Relaxed structures: P2/c YTaO4(001) on F-43m AlP(110)

3 cells of YTaO4(001) on 4 of AlP(110), with [010] along [001]; the film is strained by +0.8% and +0.6% in the plane and −0.4% along its normal. The learned potential PET-MAD placed the film on the substrate, for up to three pairs of terminations. DFT then relaxed up to 6 Å on each side of the interface, with the rest of the substrate held and the rest of the film rigid, and the same atoms of each slab alone.

The interface (40 Al, 84 O, 40 P, 21 Ta and 21 Y atoms), relaxed in r2SCAN+rVV10:
206
Lattice="0 5.4636 0 -15.4534 0 0 0 0 50.4" pbc="T T F"
P -11.595 1.223 6.692
P -7.732 1.223 6.692
P -3.868 1.223 6.692
P -0.005 1.223 6.692
Al -13.526 2.326 7.3
Al -9.663 2.326 7.3
Al -5.799 2.326 7.3
Al -1.936 2.326 7.3
Al -11.591 0.003 8.714
Al -7.728 0.003 8.714
Al -3.864 0.003 8.714
Al -0.001 0.003 8.714
P -13.524 4.099 8.809
P -9.66 4.099 8.809
P -5.797 4.099 8.809
P -1.934 4.099 8.809
P -11.59 1.342 10.707
P -7.727 1.342 10.707
P -3.863 1.342 10.707
P 0 1.342 10.707
Al -13.52 2.717 10.746
Al -9.657 2.717 10.746
Al -5.794 2.717 10.746
Al -1.93 2.717 10.746
Al -11.59 0 12.654
Al -7.727 0 12.654
Al -3.863 0 12.654
Al 0 0 12.654
P -13.522 4.098 12.654
P -9.658 4.098 12.654
P -5.795 4.098 12.654
P -1.932 4.098 12.654
P -11.59 1.366 14.586
P -7.727 1.366 14.586
P -3.863 1.366 14.586
P 0 1.366 14.586
Al -13.522 2.732 14.586
Al -9.658 2.732 14.586
Al -5.795 2.732 14.586
Al -1.932 2.732 14.586
Al -11.59 0 16.517
Al -7.727 0 16.517
Al -3.863 0 16.517
Al 0 0 16.517
P -13.522 4.098 16.517
P -9.658 4.098 16.517
P -5.795 4.098 16.517
P -1.932 4.098 16.517
P -11.59 1.366 18.449
P -7.727 1.366 18.449
P -3.863 1.366 18.449
P 0 1.366 18.449
Al -13.522 2.732 18.449
Al -9.658 2.732 18.449
Al -5.795 2.732 18.449
Al -1.932 2.732 18.449
Al 0 5.404 20.326
Al -7.731 0.038 20.416
Al -3.857 0.004 20.401
P -13.513 4.082 20.375
P -9.656 4.103 20.394
P -5.791 4.11 20.39
P -1.933 4.062 20.394
Al -11.577 5.452 20.359
P -15.414 1.231 22.276
P -11.612 1.378 22.268
P -7.761 1.536 22.296
Al -1.851 2.633 22.295
Al -13.552 2.653 22.261
P -3.824 1.367 22.361
Al -9.731 2.837 22.411
Al -5.754 2.783 22.366
Al -11.822 5.347 24.037
Al -7.772 0.05 24.068
P -5.8 4.298 24.148
Al -15.297 5.208 24.098
Al -3.653 5.297 24.157
P -13.501 3.684 24.346
P -1.79 3.859 24.274
P -9.757 4.295 24.271
O -15.179 0.574 25.73
O -12.273 0.446 25.756
O -3.212 0.44 25.833
O -7.685 0.517 25.831
O -10.104 2.188 26.202
O -5.062 2.547 26.247
Y -11.295 3.97 26.787
Ta -13.667 1.028 26.871
Y -6.281 4.274 26.924
Y -1.257 4.596 26.927
Ta -8.791 1.355 27.09
Ta -3.821 1.634 27.129
O -12.802 2.498 27.639
O -2.372 2.747 27.644
O -7.612 2.669 27.754
O -10.154 0.347 28.153
O -5.047 0.497 28.189
O -12.859 5.26 28.201
O -15.135 0.674 28.296
O -2.566 0.129 28.424
O -7.729 5.439 28.442
O -15.447 3.515 28.587
O -10.214 3.26 28.73
O -4.971 3.334 28.732
Y -11.662 1.657 29.538
Y -1.308 1.783 29.5
Ta -14.285 4.632 29.52
Y -6.527 1.687 29.585
Ta -9.111 4.575 29.552
Ta -3.902 4.671 29.556
O -13.042 3.435 30.285
O -2.705 3.457 30.325
O -7.894 3.39 30.364
O -10.432 5.33 30.799
O -5.257 5.331 30.813
O -0.105 5.308 30.847
O -8.054 0.543 30.939
O -13.201 0.594 30.874
O -2.886 0.594 30.927
O -10.562 2.505 31.371
O -5.411 2.505 31.371
O -0.26 2.505 31.371
Ta -14.536 1.287 32.169
Ta -9.385 1.287 32.169
Ta -4.234 1.287 32.169
Y -11.962 4.232 32.169
Y -6.811 4.232 32.169
Y -1.66 4.232 32.169
O -13.359 2.505 32.966
O -8.208 2.505 32.966
O -3.057 2.505 32.966
O -10.715 0.571 33.451
O -5.564 0.571 33.451
O -0.413 0.571 33.451
O -13.508 5.341 33.508
O -8.357 5.341 33.508
O -3.206 5.341 33.508
O -10.865 3.405 33.988
O -5.713 3.405 33.988
O -0.562 3.405 33.988
Y -12.265 1.679 34.789
Y -7.114 1.679 34.789
Y -1.963 1.679 34.789
Ta -14.842 4.624 34.786
Ta -9.691 4.624 34.786
Ta -4.54 4.624 34.786
O -13.663 3.407 35.583
O -8.512 3.407 35.583
O -3.361 3.407 35.583
O -13.813 0.569 36.127
O -8.662 0.569 36.127
O -3.511 0.569 36.127
O -11.02 5.342 36.067
O -5.869 5.342 36.067
O -0.718 5.342 36.067
O -11.169 2.505 36.608
O -6.018 2.505 36.608
O -0.866 2.505 36.608
Ta -15.143 1.287 37.405
Ta -9.992 1.287 37.405
Ta -4.841 1.287 37.405
Y -12.569 4.232 37.405
Y -7.418 4.232 37.405
Y -2.267 4.232 37.405
O -13.966 2.505 38.203
O -8.815 2.505 38.203
O -3.663 2.505 38.203
O -11.336 0.534 38.619
O -6.185 0.534 38.619
O -1.033 0.534 38.619
O -14.107 5.366 38.807
O -8.956 5.366 38.807
O -3.804 5.366 38.807
O -11.462 3.361 39.225
O -6.311 3.361 39.225
O -1.16 3.361 39.225
Y -12.868 1.659 40.044
Y -7.717 1.659 40.044
Y -2.566 1.659 40.044
Ta -10.311 4.586 40.025
Ta -5.159 4.586 40.025
Ta -0.008 4.586 40.025
O -14.271 3.376 40.849
O -9.12 3.376 40.849
O -3.969 3.376 40.849
O -11.657 5.411 41.121
O -6.506 5.411 41.121
O -1.355 5.411 41.121
O -14.336 0.475 41.578
O -9.185 0.475 41.578
O -4.034 0.475 41.578
O -11.838 2.579 41.922
O -6.686 2.579 41.922
O -1.535 2.579 41.922
Y -13.055 4.255 42.616
Y -7.904 4.255 42.616
Y -2.753 4.255 42.616
Ta -10.512 1.44 42.669
Ta -5.361 1.44 42.669
Ta -0.21 1.44 42.669
O -14.551 2.63 43.529
O -9.4 2.63 43.529
O -4.249 2.63 43.529
O -11.417 0.234 43.72
O -6.266 0.234 43.72
O -1.115 0.234 43.72

The strained slab of P2/c YTaO4(001) alone (84 O, 21 Ta and 21 Y atoms), relaxed in r2SCAN+rVV10:
126
Lattice="0 5.4636 0 -15.4534 0 0 0 0 32" pbc="T T F"
O -13.086 0.218 7.074
O -7.935 0.218 7.074
O -2.784 0.218 7.074
O -15.09 2.598 7.276
O -9.939 2.599 7.276
O -4.787 2.598 7.276
Ta -13.97 1.415 8.139
Ta -8.819 1.415 8.139
Ta -3.667 1.415 8.139
Y -11.428 4.234 8.163
Y -6.277 4.234 8.163
Y -1.126 4.234 8.163
O -12.643 2.569 8.865
O -7.491 2.569 8.865
O -2.34 2.569 8.865
O -15.307 0.454 9.23
O -10.156 0.455 9.231
O -5.005 0.454 9.231
O -12.837 5.41 9.66
O -7.685 5.41 9.661
O -2.534 5.41 9.66
O -15.36 3.356 9.933
O -10.209 3.356 9.933
O -5.058 3.356 9.933
Y -11.622 1.645 10.747
Y -6.471 1.645 10.747
Y -1.32 1.645 10.747
Ta -14.185 4.584 10.763
Ta -9.034 4.584 10.763
Ta -3.883 4.584 10.763
O -13.031 3.353 11.556
O -7.88 3.353 11.556
O -2.729 3.353 11.556
O -10.392 5.348 11.983
O -5.241 5.348 11.983
O -0.09 5.348 11.983
O -13.158 0.521 12.162
O -8.006 0.521 12.162
O -2.855 0.521 12.162
O -10.53 2.49 12.583
O -5.379 2.49 12.583
O -0.228 2.49 12.583
Ta -14.505 1.272 13.381
Ta -9.353 1.272 13.381
Ta -4.202 1.272 13.381
Y -11.93 4.217 13.38
Y -6.779 4.217 13.38
Y -1.628 4.217 13.38
O -13.327 2.49 14.178
O -8.176 2.49 14.178
O -3.025 2.49 14.178
O -10.683 0.556 14.662
O -5.532 0.556 14.662
O -0.381 0.556 14.662
O -13.477 5.326 14.72
O -8.325 5.326 14.72
O -3.174 5.326 14.72
O -10.833 3.39 15.2
O -5.682 3.39 15.2
O -0.531 3.39 15.2
Y -12.234 1.665 16
Y -7.083 1.665 16
Y -1.931 1.665 16
Ta -14.81 4.609 15.997
Ta -9.659 4.609 15.997
Ta -4.508 4.609 15.997
O -13.632 3.392 16.795
O -8.48 3.392 16.795
O -3.329 3.392 16.795
O -13.782 0.554 17.338
O -8.63 0.554 17.338
O -3.479 0.554 17.338
O -10.988 5.327 17.279
O -5.837 5.327 17.279
O -0.686 5.327 17.279
O -11.137 2.49 17.819
O -5.986 2.49 17.819
O -0.835 2.49 17.819
Ta -15.111 1.272 18.617
Ta -9.96 1.272 18.617
Ta -4.809 1.272 18.617
Y -12.537 4.217 18.617
Y -7.386 4.217 18.617
Y -2.235 4.217 18.617
O -13.934 2.49 19.414
O -8.783 2.49 19.414
O -3.632 2.49 19.414
O -11.304 0.519 19.831
O -6.153 0.519 19.831
O -1.002 0.519 19.831
O -14.075 5.351 20.019
O -8.924 5.351 20.019
O -3.773 5.351 20.019
O -11.43 3.347 20.437
O -6.279 3.347 20.437
O -1.128 3.347 20.437
Ta -15.43 4.572 21.237
Ta -10.279 4.572 21.237
Ta -5.128 4.572 21.237
Y -12.837 1.645 21.255
Y -7.686 1.645 21.255
Y -2.534 1.645 21.255
O -14.239 3.361 22.061
O -9.088 3.361 22.061
O -3.937 3.361 22.061
O -11.625 5.396 22.333
O -6.474 5.396 22.333
O -1.323 5.396 22.333
O -14.304 0.461 22.79
O -9.153 0.461 22.79
O -4.002 0.461 22.79
O -11.806 2.564 23.134
O -6.655 2.564 23.134
O -1.504 2.564 23.134
Y -13.023 4.24 23.828
Y -7.872 4.24 23.828
Y -2.721 4.24 23.828
Ta -10.481 1.425 23.88
Ta -5.33 1.425 23.88
Ta -0.178 1.425 23.88
O -14.519 2.615 24.741
O -9.368 2.615 24.741
O -4.217 2.615 24.741
O -11.385 0.22 24.931
O -6.234 0.22 24.931
O -1.083 0.22 24.931
